Relaxed surfaces of Hg4MnIn2Te8 (I-4m2)

Miller indices refer to the conventional cell with roughly a = 9.2 Å, c = 12.8 Å. A slab's termination, or an adsorbate's site, needn't be the most stable one. Unless it was free, the lattice is the bulk crystal's, which may come from another functional.

A (001) slab (16 Hg, 8 In, 4 Mn and 32 Te atoms), relaxed in r2SCAN+rVV10 with the first 30 atoms held:
60
Lattice="12.7404 0 0 0 12.7404 0 0 0 28.5639" pbc="T T F"
Te 4.738 1.632 11.849
Te 1.632 4.738 11.849
Te 11.108 8.002 11.849
Te 8.002 11.108 11.849
Te 10.99 1.751 12.122
Te 8.121 4.62 12.122
Te 4.62 8.121 12.122
Te 1.751 10.99 12.122
In 0 0 13.43
In 6.37 6.37 13.43
In 6.37 0 13.491
Mn 3.185 3.185 13.461
In 0 6.37 13.491
Mn 9.555 9.555 13.461
Te 8.121 1.751 14.799
Te 10.99 4.62 14.799
Te 1.751 8.121 14.799
Te 4.62 10.99 14.799
Te 1.632 1.632 15.073
Te 4.738 4.738 15.073
Te 8.002 8.002 15.073
Te 11.108 11.108 15.073
Hg 3.492 0 16.621
Hg 9.248 0 16.621
Hg 6.37 2.878 16.621
Hg 0 3.492 16.621
Hg 2.878 6.37 16.621
Hg 9.863 6.37 16.621
Hg 0 9.248 16.621
Hg 6.37 9.863 16.621
In 0 0 6.511
In 6.37 6.37 6.511
Te 1.716 1.715 8.334
Te 4.654 4.655 8.334
Te 8.086 8.086 8.334
Te 11.025 11.025 8.334
Hg 2.595 0.281 10.493
Hg 0.281 2.593 10.493
Hg 6.09 3.777 10.493
Hg 3.776 6.09 10.493
Hg 8.965 6.651 10.493
Hg 6.651 8.964 10.493
Hg 12.46 10.147 10.493
Hg 10.146 12.46 10.493
Te 11.151 1.565 18.119
Te 7.959 4.806 18.119
Te 4.781 7.935 18.119
Te 1.589 11.176 18.119
Te 4.582 1.807 18.358
Te 1.788 4.563 18.358
Te 10.952 8.178 18.358
Te 8.158 10.933 18.358
Mn 9.555 3.185 19.416
Mn 3.185 9.555 19.416
In 6.37 0 19.59
In 0 6.37 19.59
Te 8.33 1.468 20.912
Te 10.78 4.902 20.912
Te 1.96 7.838 20.912
Te 4.41 11.272 20.912
